Relaxed structures from a DFT study of interstitial H at the threading mixed (a+c) dislocation in GaN (P63mc)

They can include metastable forms and reference structures, such as a clean host or a free molecule. Learned potentials proposed many of the starting structures, and made any amorphous part.

The defect in the dipole's cell (Ga336HN336, charge -1), relaxed in r2SCAN:
673
Lattice="19.2073 -19.3712 2.4399 18.9034 19.3712 -3.2153 0 0 10.3674" pbc="T T T"
N 13.79 12.009 -1.98
N 21.736 9.212 -1.762
N 17.014 11.973 -1.779
N 23.368 11.992 -1.774
N 20.213 11.976 -1.712
N 15.585 14.818 -1.644
N 18.798 14.759 -1.582
N 21.968 14.76 -1.596
Ga 28.054 7.447 -1.529
Ga 13.72 10.129 -1.443
Ga 26.469 10.161 -1.375
N 20.66 17.536 -1.385
N 17.482 17.563 -1.373
Ga 15.319 7.274 -1.335
Ga 26.625 4.716 -1.171
Ga 24.926 7.423 -1.217
Ga 16.931 10.102 -1.207
Ga 23.323 10.156 -1.169
Ga 15.404 12.925 -1.178
Ga 24.965 12.915 -1.17
Ga 18.566 7.341 -1.118
Ga 21.771 7.386 -1.085
Ga 20.144 10.127 -1.114
Ga 18.622 12.891 -1.055
Ga 21.811 12.905 -1.053
Ga 23.506 4.653 -0.973
Ga 28.591 2.081 -0.872
Ga 20.334 4.611 -0.927
Ga 17.218 15.685 -0.9
Ga 20.41 15.671 -0.883
Ga 25.426 1.933 -0.773
Ga 19.122 1.825 -0.651
Ga 22.276 1.872 -0.684
Ga 19.104 18.446 -0.664
Ga 35.348 0.957 -0.605
Ga 32.201 1.22 -0.645
N 32.578 4.776 -0.392
N 7.094 4.651 -0.264
Ga 29.089 -3.356 -0.054
Ga 12.848 0.541 -0.128
Ga 34.17 3.761 -0.126
N 10.368 4.582 -0.089
Ga 9.889 0.846 0.043
N 8.876 7.41 -0.041
Ga 3.586 0.923 0.077
Ga 6.746 0.918 0.058
N 29.561 4.804 0.229
N 10.548 10.226 0.154
Ga 16.776 -3.8 0.294
Ga 5.458 3.703 0.278
Ga 8.666 3.673 0.349
N 12.135 7.321 0.267
N 31.614 -4.482 0.417
N 13.746 4.398 0.441
N 27.992 7.474 0.41
Ga 7.223 6.483 0.466
N 13.762 10.145 0.519
Ga 11.937 3.58 0.58
N 15.349 7.264 0.635
N 26.422 10.185 0.569
N 12.206 -4.775 0.72
Ga 31.194 4.079 0.69
Ga 10.438 6.423 0.67
N 24.9 7.423 0.728
Ga 15.4 -6.593 0.818
N 26.592 4.702 0.77
N 18.58 7.323 0.843
N 16.949 10.107 0.756
N 20.14 10.131 0.842
N 23.298 10.168 0.781
N 15.429 12.948 0.784
N 24.919 12.948 0.778
N 10.656 -7.44 0.878
N 17.124 4.498 0.929
Ga 29.617 6.605 0.86
N 21.768 7.378 0.868
Ga 12.101 9.21 0.934
N 18.616 12.91 0.902
N 21.784 12.929 0.899
Ga 31.362 -6.302 0.979
N 20.353 4.582 1.031
N 23.508 4.637 0.976
Ga 28.034 9.273 1.049
N 33.491 -1.712 1.083
N 28.63 2.025 1.076
Ga 13.687 6.289 1.061
N 17.209 15.725 1.051
N 20.378 15.707 1.069
N 7.571 -7.388 1.239
Ga 13.847 -4.061 1.177
N 25.44 1.915 1.179
Ga 13.738 12.037 1.211
Ga 12.287 -6.587 1.327
N 9.24 -4.667 1.271
N 30.275 -0.516 1.309
N 32.236 1.317 1.295
N 15.992 1.646 1.339
N 19.143 1.783 1.306
N 22.296 1.845 1.271
Ga 26.512 6.538 1.287
Ga 15.309 9.154 1.256
Ga 24.898 9.25 1.338
N 19.072 18.491 1.289
Ga 33.136 -3.618 1.438
N 27.246 -0.753 1.427
N 35.364 1.008 1.354
Ga 28.199 3.85 1.353
Ga 16.968 6.389 1.426
Ga 18.539 9.189 1.444
Ga 16.981 11.967 1.442
Ga 10.707 -9.244 1.489
N 6.188 -4.608 1.513
N 24.166 -0.902 1.528
Ga 23.378 6.487 1.502
Ga 21.739 9.223 1.47
Ga 20.196 11.971 1.516
Ga 23.369 11.99 1.461
N 11.204 -1.985 1.563
N 21.031 -0.956 1.604
Ga 15.574 3.522 1.572
Ga 25.122 3.759 1.628
Ga 20.201 6.447 1.55
Ga 18.766 14.741 1.638
Ga 21.947 14.746 1.633
Ga 15.536 14.788 1.552
N 8.072 -1.847 1.696
N 14.749 -1.364 1.69
N 17.872 -1.052 1.694
Ga 18.798 3.653 1.728
Ga 21.987 3.705 1.734
Ga 9.182 -6.506 1.781
N 26.064 -3.654 1.805
N 29.06 -3.372 1.756
N 4.919 -1.829 1.786
Ga 35.144 -0.881 1.802
N 12.825 0.573 1.802
N 34.148 3.849 1.809
Ga 17.458 17.529 1.849
Ga 20.632 17.514 1.841
Ga 10.842 -3.823 1.85
N 22.947 -3.704 1.86
Ga 32.084 -0.628 1.862
Ga 27.095 1.093 1.879
Ga 30.342 1.443 1.941
N 19.829 -3.747 1.975
N 3.611 0.945 2.032
N 6.769 0.944 2.012
N 9.901 0.887 1.994
Ga 20.777 0.916 2.031
Ga 23.931 0.967 1.965
N 23.081 -14.722 2.134
N 21.608 -6.493 2.145
N 24.798 -6.463 2.106
Ga 7.788 -3.706 2.147
Ga 28.907 -1.559 2.136
Ga 17.647 0.836 2.08
Ga 33.844 1.991 2.121
N 19.909 -14.727 2.198
N 23.27 -9.232 2.237
N 28.057 -6.401 2.248
N 16.751 -3.882 2.23
Ga 25.809 -1.771 2.221
Ga 14.647 0.582 2.24
N 5.483 3.725 2.236
N 21.636 -11.985 2.265
N 24.838 -11.965 2.253
N 20.093 -9.256 2.339
N 26.495 -9.194 2.307
N 18.466 -6.544 2.345
Ga 4.664 -3.689 2.283
Ga 22.662 -1.834 2.302
N 8.695 3.705 2.312
N 16.788 -14.671 2.383
N 18.48 -11.979 2.424
Ga 19.519 -1.882 2.396
Ga 12.874 -1.395 2.4
Ga 9.714 -0.999 2.393
N 7.246 6.499 2.426
Ga 27.762 -4.482 2.543
Ga 16.373 -2.037 2.513
Ga 3.369 -0.921 2.521
Ga 6.537 -0.926 2.471
N 11.965 3.602 2.535
N 31.075 3.775 2.501
Ga 19.625 -18.454 2.556
N 16.942 -9.264 2.604
Ga 21.44 -4.626 2.634
Ga 24.572 -4.582 2.566
N 10.472 6.436 2.637
Ga 21.487 -15.684 2.738
N 15.345 -11.943 2.741
Ga 11.564 1.706 2.723
Ga 8.393 1.825 2.741
Ga 5.225 1.857 2.731
Ga 18.344 -15.687 2.846
Ga 23.23 -7.373 2.799
N 15.341 -6.564 2.756
Ga 18.364 -4.689 2.827
Ga 2.056 1.846 2.756
N 29.555 6.544 2.797
Ga 20.07 -12.925 2.939
Ga 23.234 -12.903 2.855
Ga 21.701 -10.157 2.922
Ga 24.885 -10.116 2.899
Ga 20.082 -7.418 2.92
Ga 26.451 -7.309 2.85
N 31.427 -6.296 2.932
Ga 32.683 4.677 2.855
N 12.135 9.194 2.908
N 13.796 -9.244 2.999
N 13.726 -3.778 2.994
Ga 7.111 4.626 2.957
N 13.744 6.292 3.039
N 27.985 9.244 2.989
Ga 18.556 -10.173 3.104
Ga 28.102 -10.088 3.054
Ga 10.367 4.54 3.123
Ga 16.944 -12.9 3.171
N 12.216 -11.898 3.183
Ga 16.968 -7.448 3.216
Ga 29.747 -7.23 3.211
N 26.458 6.495 3.23
Ga 8.864 7.4 3.173
N 15.36 9.129 3.226
N 13.836 11.967 3.184
N 12.224 -6.528 3.266
Ga 15.312 -4.727 3.314
N 28.102 3.757 3.291
N 24.872 9.233 3.284
Ga 15.421 -10.153 3.435
N 10.65 -9.208 3.43
N 33.194 -3.554 3.406
N 17 6.364 3.391
N 18.562 9.178 3.405
N 21.738 9.211 3.422
Ga 10.512 10.232 3.354
N 17.029 11.963 3.407
N 23.372 11.991 3.41
N 15.537 3.519 3.52
Ga 29.707 4.745 3.478
N 20.195 6.422 3.506
N 23.347 6.456 3.452
Ga 12.088 7.302 3.474
N 20.221 11.972 3.472
N 15.696 14.805 3.512
Ga 13.841 -12.812 3.582
N 25.059 3.708 3.574
N 18.837 14.754 3.596
N 21.982 14.758 3.585
Ga 13.846 -7.451 3.66
N 9.121 -6.463 3.724
N 18.766 3.618 3.687
N 21.94 3.663 3.688
Ga 13.771 4.418 3.671
Ga 28.054 7.448 3.655
Ga 13.736 10.108 3.719
N 10.744 -3.738 3.784
N 35.129 -0.828 3.754
N 32.089 -0.606 3.8
N 27.032 1.041 3.837
Ga 15.323 7.266 3.846
Ga 26.47 10.161 3.808
N 20.668 17.537 3.797
N 17.5 17.565 3.811
Ga 12.277 -10.113 3.857
N 23.868 0.918 3.921
N 30.285 1.348 3.883
Ga 12.357 -4.729 3.967
Ga 31.454 -4.337 4.019
N 17.6 0.791 4.03
N 20.723 0.866 3.984
Ga 26.623 4.719 4.013
Ga 24.926 7.424 3.967
Ga 16.936 10.096 3.974
Ga 23.324 10.156 4.015
Ga 15.425 12.928 3.989
Ga 24.967 12.915 4.013
Ga 10.723 -7.42 4.123
N 7.722 -3.656 4.092
N 28.832 -1.589 4.065
N 33.846 2.071 4.072
Ga 17.088 4.546 4.143
Ga 18.567 7.338 4.065
Ga 21.771 7.386 4.099
Ga 20.147 10.124 4.069
Ga 18.633 12.889 4.123
Ga 21.815 12.904 4.129
N 4.614 -3.648 4.232
N 25.744 -1.82 4.18
N 14.608 0.551 4.173
Ga 23.504 4.657 4.212
N 22.602 -1.886 4.256
Ga 33.48 -1.765 4.29
N 12.82 -1.324 4.335
Ga 28.584 2.086 4.308
Ga 20.333 4.611 4.256
Ga 17.274 15.683 4.271
Ga 20.43 15.671 4.298
N 19.464 -1.939 4.35
N 6.482 -0.878 4.426
N 9.655 -0.946 4.352
Ga 25.416 1.945 4.411
N 19.646 -18.425 4.512
Ga 7.597 -7.388 4.48
Ga 9.271 -4.693 4.515
N 24.535 -4.623 4.522
N 27.699 -4.552 4.498
N 16.368 -2.118 4.462
N 3.324 -0.878 4.475
Ga 32.199 1.23 4.539
Ga 19.121 1.825 4.533
Ga 22.272 1.874 4.499
Ga 19.115 18.449 4.518
N 21.384 -4.673 4.584
Ga 30.288 -0.53 4.573
Ga 35.343 0.956 4.577
Ga 15.973 1.721 4.562
N 21.506 -15.662 4.691
Ga 6.181 -4.623 4.75
Ga 29.286 -3.432 4.717
Ga 27.242 -0.736 4.682
N 11.502 1.79 4.681
N 2.012 1.888 4.71
N 5.183 1.897 4.686
N 8.355 1.874 4.697
N 18.352 -15.655 4.795
N 23.243 -12.889 4.809
N 23.205 -7.393 4.754
N 26.449 -7.338 4.815
N 18.282 -4.75 4.77
Ga 11.152 -2.072 4.797
Ga 21.014 -0.92 4.833
Ga 24.153 -0.873 4.756
N 32.578 4.776 4.793
N 20.063 -12.909 4.889
N 21.685 -10.157 4.873
N 24.889 -10.117 4.858
N 20.033 -7.44 4.868
Ga 8.041 -1.88 4.923
Ga 14.723 -1.283 4.929
Ga 17.856 -0.991 4.917
N 7.093 4.65 4.919
N 18.52 -10.173 5.049
N 28.13 -10.095 5.022
Ga 26.103 -3.613 5.039
Ga 4.891 -1.851 5.015
N 16.917 -12.875 5.112
Ga 22.943 -3.672 5.092
Ga 12.847 0.541 5.056
Ga 34.171 3.763 5.058
N 10.367 4.581 5.095
N 8.877 7.408 5.142
N 16.897 -7.48 5.158
N 29.776 -7.25 5.191
N 15.19 -4.82 5.25
Ga 19.824 -3.71 5.21
Ga 9.888 0.846 5.226
Ga 6.745 0.918 5.242
Ga 18.097 -17.52 5.264
Ga 24.793 -6.424 5.324
Ga 3.584 0.923 5.26
N 10.552 10.218 5.332
Ga 19.959 -14.763 5.433
Ga 23.115 -14.748 5.363
N 15.365 -10.168 5.376
Ga 21.612 -6.465 5.376
Ga 28.041 -6.338 5.446
N 29.561 4.799 5.416
N 13.776 -12.847 5.521
Ga 21.667 -11.994 5.498
Ga 24.848 -11.968 5.479
Ga 23.279 -9.214 5.466
Ga 26.486 -9.174 5.527
Ga 16.776 -3.8 5.478
Ga 5.457 3.703 5.462
Ga 8.665 3.672 5.533
N 12.136 7.315 5.45
Ga 16.861 -14.724 5.623
Ga 20.121 -9.245 5.575
N 13.77 -7.486 5.599
Ga 18.49 -6.515 5.585
N 13.746 4.395 5.625
Ga 7.223 6.482 5.649
N 27.992 7.472 5.594
Ga 18.532 -11.997 5.663
N 13.775 10.113 5.696
N 12.215 -10.141 5.796
Ga 16.99 -9.275 5.845
Ga 11.937 3.578 5.763
N 15.353 7.253 5.818
N 26.423 10.184 5.752
N 12.207 -4.774 5.904
N 31.847 -4.543 5.908
Ga 31.194 4.073 5.874
Ga 10.437 6.42 5.855
N 24.902 7.42 5.912
N 16.952 10.1 5.94
Ga 15.411 -11.981 5.983
Ga 15.4 -6.592 6.001
N 26.596 4.694 5.955
Ga 29.617 6.601 6.043
N 18.582 7.32 6.027
N 20.143 10.128 6.026
N 23.3 10.166 5.965
N 15.436 12.942 5.969
N 24.921 12.948 5.961
N 10.656 -7.44 6.062
N 17.127 4.494 6.113
N 21.77 7.375 6.052
Ga 12.101 9.197 6.118
N 18.624 12.909 6.084
N 21.787 12.928 6.083
Ga 13.854 -9.277 6.243
Ga 31.472 -6.349 6.151
N 20.355 4.58 6.215
N 23.513 4.632 6.162
Ga 13.687 6.284 6.245
Ga 28.034 9.271 6.233
N 17.258 15.726 6.236
N 33.529 -1.705 6.253
N 28.637 2.009 6.261
N 20.394 15.708 6.253
Ga 12.285 -11.939 6.426
N 7.572 -7.388 6.422
Ga 13.847 -4.061 6.36
N 25.451 1.9 6.369
Ga 15.322 9.133 6.445
Ga 13.798 11.941 6.428
Ga 12.287 -6.587 6.511
N 9.242 -4.667 6.455
N 30.301 -0.54 6.501
N 35.371 1.012 6.537
N 32.242 1.307 6.482
N 15.993 1.645 6.523
N 19.145 1.781 6.491
N 22.299 1.842 6.455
Ga 28.201 3.837 6.538
Ga 26.514 6.533 6.47
Ga 24.899 9.247 6.522
N 19.081 18.494 6.473
Ga 33.319 -3.623 6.617
N 27.271 -0.793 6.631
Ga 16.972 6.383 6.611
Ga 18.543 9.185 6.629
Ga 16.996 11.957 6.623
Ga 23.372 11.989 6.645
Ga 10.707 -9.244 6.673
N 6.193 -4.608 6.696
N 11.205 -1.985 6.747
N 24.175 -0.908 6.711
Ga 20.203 6.445 6.734
Ga 23.381 6.483 6.686
Ga 21.742 9.221 6.654
Ga 20.202 11.967 6.7
N 29.139 -3.443 6.762
N 21.036 -0.958 6.789
Ga 15.575 3.52 6.757
Ga 25.128 3.75 6.814
Ga 18.799 14.736 6.829
Ga 21.957 14.744 6.819
Ga 15.646 14.777 6.766
H 30.106 -3.748 6.932
N 8.074 -1.847 6.88
N 14.75 -1.364 6.874
N 17.874 -1.053 6.878
Ga 18.8 3.65 6.913
Ga 21.989 3.702 6.918
Ga 9.183 -6.506 6.964
Ga 10.843 -3.823 7.034
N 22.967 -3.704 7.046
N 26.125 -3.654 7.004
N 4.923 -1.829 6.969
Ga 35.163 -0.875 6.981
Ga 32.115 -0.64 7.039
N 12.826 0.573 6.986
N 34.148 3.848 6.993
Ga 17.474 17.535 7.037
Ga 20.639 17.515 7.026
Ga 23.935 0.962 7.15
Ga 27.111 1.073 7.066
Ga 30.35 1.427 7.125
N 18.057 -17.466 7.218
N 19.837 -3.748 7.159
N 3.613 0.946 7.215
N 6.771 0.945 7.196
N 9.902 0.887 7.178
Ga 20.779 0.914 7.216
N 23.081 -14.722 7.318
N 21.612 -6.492 7.328
N 24.808 -6.462 7.285
Ga 7.791 -3.706 7.33
Ga 28.934 -1.605 7.26
Ga 17.648 0.835 7.264
Ga 33.848 1.99 7.305
N 19.909 -14.727 7.382
N 21.637 -11.984 7.448
N 24.838 -11.964 7.437
N 23.272 -9.229 7.42
N 28.073 -6.403 7.424
N 16.754 -3.882 7.413
Ga 25.809 -1.775 7.413
Ga 14.647 0.581 7.424
N 5.483 3.726 7.42
N 20.095 -9.255 7.523
N 26.499 -9.193 7.491
N 18.468 -6.543 7.528
Ga 4.672 -3.689 7.466
Ga 22.667 -1.834 7.487
N 8.695 3.706 7.496
N 16.788 -14.67 7.566
N 18.48 -11.978 7.608
Ga 19.522 -1.883 7.58
Ga 12.875 -1.395 7.584
Ga 9.715 -0.998 7.577
N 7.245 6.498 7.61
Ga 19.622 -18.455 7.738
Ga 24.597 -4.582 7.74
Ga 27.798 -4.494 7.713
Ga 16.374 -2.037 7.697
Ga 3.374 -0.92 7.704
Ga 6.54 -0.925 7.654
N 11.965 3.602 7.719
N 31.076 3.767 7.687
N 16.942 -9.264 7.787
Ga 21.452 -4.626 7.817
N 10.473 6.437 7.821
Ga 21.487 -15.684 7.921
N 15.345 -11.943 7.925
N 15.342 -6.565 7.94
Ga 11.565 1.707 7.907
Ga 2.059 1.847 7.94
Ga 8.393 1.826 7.925
Ga 5.226 1.857 7.915
Ga 18.344 -15.687 8.029
Ga 23.234 -12.903 8.038
Ga 23.235 -7.37 7.981
Ga 26.455 -7.309 8.028
Ga 18.369 -4.689 8.01
Ga 32.683 4.676 8.038
N 29.555 6.542 7.981
Ga 20.07 -12.925 8.123
Ga 21.702 -10.155 8.105
Ga 24.886 -10.115 8.082
Ga 20.085 -7.416 8.104
N 31.459 -6.401 8.13
Ga 7.111 4.626 8.141
N 12.133 9.199 8.091
Ga 28.101 -10.095 8.237
N 13.796 -9.245 8.183
N 13.727 -3.778 8.178
N 13.744 6.295 8.223
N 27.984 9.243 8.173
Ga 18.557 -10.172 8.288
Ga 10.367 4.541 8.307
Ga 16.945 -12.899 8.355
N 12.216 -11.899 8.367
Ga 16.969 -7.448 8.4
Ga 29.72 -7.266 8.398
N 26.459 6.492 8.413
Ga 8.862 7.399 8.358
N 15.347 9.144 8.413
N 12.224 -6.528 8.45
Ga 15.313 -4.728 8.497
N 28.103 3.747 8.476
N 24.871 9.232 8.468
Ga 10.506 10.223 8.548
Ga 15.421 -10.152 8.619
N 10.65 -9.208 8.614
N 33.352 -3.539 8.571
N 16.997 6.368 8.575
N 23.348 6.453 8.636
N 18.558 9.183 8.589
N 15.538 3.52 8.704
Ga 29.706 4.743 8.66
N 20.194 6.423 8.69
Ga 12.089 7.305 8.66
Ga 13.841 -12.813 8.765
Ga 13.847 -7.452 8.843
N 25.064 3.699 8.758
N 9.122 -6.463 8.907
N 35.142 -0.829 8.939
N 18.766 3.619 8.871
N 21.942 3.661 8.871
Ga 13.772 4.421 8.856
Ga 12.277 -10.114 9.041
Ga 31.922 -4.716 8.981
N 10.746 -3.738 8.968
N 32.102 -0.628 8.981
N 27.053 1.013 9.02
N 23.874 0.911 9.104
N 30.283 1.322 9.061
Ga 12.358 -4.73 9.15
N 28.902 -1.706 9.23
N 17.601 0.791 9.214
N 20.726 0.865 9.168
Ga 10.723 -7.421 9.307
N 7.724 -3.655 9.275
N 33.846 2.066 9.255
Ga 17.087 4.548 9.327
N 4.62 -3.648 9.416
N 22.611 -1.888 9.44
N 25.761 -1.831 9.366
N 14.609 0.551 9.357
N 19.467 -1.94 9.534
Ga 33.506 -1.757 9.497
N 12.821 -1.323 9.519
N 9.656 -0.946 9.536
N 16.369 -2.118 9.646
N 6.484 -0.877 9.61
N 19.65 -18.423 9.695
Ga 7.598 -7.389 9.664
Ga 9.272 -4.693 9.699
N 24.545 -4.634 9.694
N 27.766 -4.569 9.674
N 3.328 -0.877 9.659
Ga 15.975 1.721 9.746
N 21.388 -4.674 9.766
Ga 30.301 -0.546 9.754
N 21.507 -15.661 9.875
N 23.203 -7.394 9.937
Ga 6.185 -4.623 9.934
Ga 24.162 -0.876 9.946
Ga 27.272 -0.76 9.863
N 11.503 1.79 9.864
N 2.015 1.889 9.894
N 5.184 1.898 9.87
N 8.355 1.874 9.881
N 18.353 -15.653 9.979
N 23.243 -12.889 9.993
N 24.887 -10.118 10.041
N 26.443 -7.338 9.995
N 18.284 -4.75 9.953
Ga 11.153 -2.072 9.981
Ga 21.019 -0.921 10.017
N 20.063 -12.909 10.072
N 21.684 -10.157 10.056
N 20.033 -7.44 10.051
Ga 8.042 -1.88 10.107
Ga 14.724 -1.283 10.112
Ga 17.858 -0.992 10.101
N 18.519 -10.173 10.232
N 28.126 -10.098 10.204
Ga 26.093 -3.624 10.228
Ga 4.894 -1.85 10.199
N 16.917 -12.875 10.296
N 16.896 -7.481 10.342
Ga 22.947 -3.675 10.276
Ga 18.102 -17.517 10.447
N 29.747 -7.265 10.367
N 15.19 -4.821 10.433
Ga 19.826 -3.71 10.393
Ga 23.116 -14.748 10.547
Ga 24.788 -6.43 10.515
Ga 19.96 -14.762 10.616
N 15.365 -10.169 10.56
Ga 23.277 -9.216 10.65
Ga 21.611 -6.465 10.56
N 13.775 -12.848 10.705
Ga 21.666 -11.994 10.681
Ga 24.848 -11.969 10.663
Ga 26.482 -9.178 10.712
Ga 28.03 -6.372 10.658
Ga 16.861 -14.724 10.807
Ga 18.531 -11.997 10.847
Ga 20.121 -9.246 10.759
N 13.77 -7.487 10.783
Ga 18.49 -6.515 10.769
N 12.214 -10.142 10.98
Ga 16.99 -9.275 11.029
Ga 15.411 -11.982 11.166
Ga 13.854 -9.277 11.427
Ga 12.284 -11.94 11.61
N 18.059 -17.466 12.402
